Relaxed surfaces of LuIrHf2AsGe (Pmmn)

Miller indices refer to the conventional cell with roughly a = 3.8 Å, b = 4.0 Å, c = 15.8 Å. A slab's termination, or an adsorbate's site, needn't be the most stable one. Unless it was free, the lattice is the bulk crystal's, which may come from another functional.

A (001) slab (2 As, 2 Ge, 4 Hf, 2 Ir and 2 Lu atoms), relaxed in RPBE:
12
Lattice="3.8054 0 0 0 4.0298 0 0 0 28.5869" pbc="T T F"
As 0.951 1.007 7.534
Lu 2.854 3.022 8.016
Hf 0.951 1.007 10.302
Ir 2.854 3.022 10.905
Ge 2.854 1.007 12.645
Hf 0.951 3.022 13.158
Hf 2.854 1.007 15.429
Ge 0.951 3.022 15.942
Ir 0.951 1.007 17.682
Hf 2.854 3.022 18.285
Lu 0.951 1.007 20.571
As 2.854 3.022 21.053

A (001) slab with CO added as an adsorbate (8 As, 1 C, 8 Ge, 16 Hf, 8 Ir, 8 Lu and 1 O atoms), relaxed in RPBE with the first 24 atoms held:
50
Lattice="0 8.0596 0 -7.6108 -4.0298 0 0 0 28.5869" pbc="T T F"
As -6.659 -3.022 6.284
As -6.659 1.007 6.284
As -2.854 1.007 6.284
As -2.854 5.037 6.284
Lu -4.757 -1.007 6.766
Lu -4.757 3.022 6.766
Lu -0.951 3.022 6.766
Lu -0.951 7.052 6.766
Hf -6.659 -3.022 9.052
Hf -6.659 1.007 9.052
Hf -2.854 1.007 9.052
Hf -2.854 5.037 9.052
Ir -4.757 -1.007 9.655
Ir -4.757 3.022 9.655
Ir -0.951 3.022 9.655
Ir -0.951 7.052 9.655
Ge -4.757 1.007 11.395
Ge -0.951 1.007 11.395
Ge -4.757 5.037 11.395
Ge -0.951 5.037 11.395
Hf -6.659 -1.007 11.908
Hf -2.854 -1.007 11.908
Hf -6.659 3.022 11.908
Hf -2.854 3.022 11.908
Hf -4.758 1.007 14.177
Hf -0.953 1.007 14.175
Hf -4.76 5.037 14.175
Hf -0.954 5.037 14.177
Ge -6.662 -1.004 14.689
Ge -2.857 -1.008 14.693
Ge -6.662 3.019 14.689
Ge -2.857 3.022 14.693
Ir -6.661 -3.022 16.417
Ir -6.661 1.007 16.433
Ir -2.861 1.007 16.433
Ir -2.849 5.037 16.433
Hf -4.767 -1.021 17.033
Hf -4.767 3.036 17.033
Hf -0.945 3.009 17.034
Hf -0.945 7.066 17.034
Lu -6.662 1.007 19.312
Lu -2.856 1.007 19.313
Lu -2.856 5.037 19.312
Lu -6.662 -3.022 19.403
As -4.751 -1 19.801
As -4.751 3.015 19.801
As -0.96 3.03 19.802
As -0.96 7.045 19.802
C -6.625 -3.022 21.918
O -6.599 -3.022 23.062

A (001) slab with CO added as an adsorbate (8 As, 1 C, 8 Ge, 16 Hf, 8 Ir, 8 Lu and 1 O atoms), relaxed in RPBE with the first 24 atoms held:
50
Lattice="0 8.0596 0 -7.6108 -4.0298 0 0 0 28.5869" pbc="T T F"
As -6.659 -3.022 6.284
As -6.659 1.007 6.284
As -2.854 1.007 6.284
As -2.854 5.037 6.284
Lu -4.757 -1.007 6.766
Lu -4.757 3.022 6.766
Lu -0.951 3.022 6.766
Lu -0.951 7.052 6.766
Hf -6.659 -3.022 9.052
Hf -6.659 1.007 9.052
Hf -2.854 1.007 9.052
Hf -2.854 5.037 9.052
Ir -4.757 -1.007 9.655
Ir -4.757 3.022 9.655
Ir -0.951 3.022 9.655
Ir -0.951 7.052 9.655
Ge -4.757 1.007 11.395
Ge -0.951 1.007 11.395
Ge -4.757 5.037 11.395
Ge -0.951 5.037 11.395
Hf -6.659 -1.007 11.908
Hf -2.854 -1.007 11.908
Hf -6.659 3.022 11.908
Hf -2.854 3.022 11.908
Hf -4.756 1.007 14.175
Hf -0.95 1.007 14.176
Hf -4.756 5.037 14.175
Hf -0.95 5.037 14.176
Ge -6.658 -1.007 14.692
Ge -2.853 -1.007 14.692
Ge -6.658 3.022 14.692
Ge -2.853 3.022 14.692
Ir -6.658 -3.022 16.433
Ir -6.658 1.007 16.433
Ir -2.854 1.007 16.433
Ir -2.854 5.037 16.433
Hf -4.756 -1.007 17.035
Hf -4.756 3.022 17.035
Hf -0.951 3.022 17.034
Hf -0.951 7.052 17.034
Lu -6.66 -3.023 19.321
Lu -6.66 1.008 19.321
Lu -2.854 1.007 19.322
Lu -2.854 5.038 19.322
As -4.757 -1.007 19.802
As -4.757 3.022 19.803
As -0.951 3.022 19.801
As -0.951 7.052 19.801
O -3.575 -1.007 24.175
C -4.504 -1.007 24.835
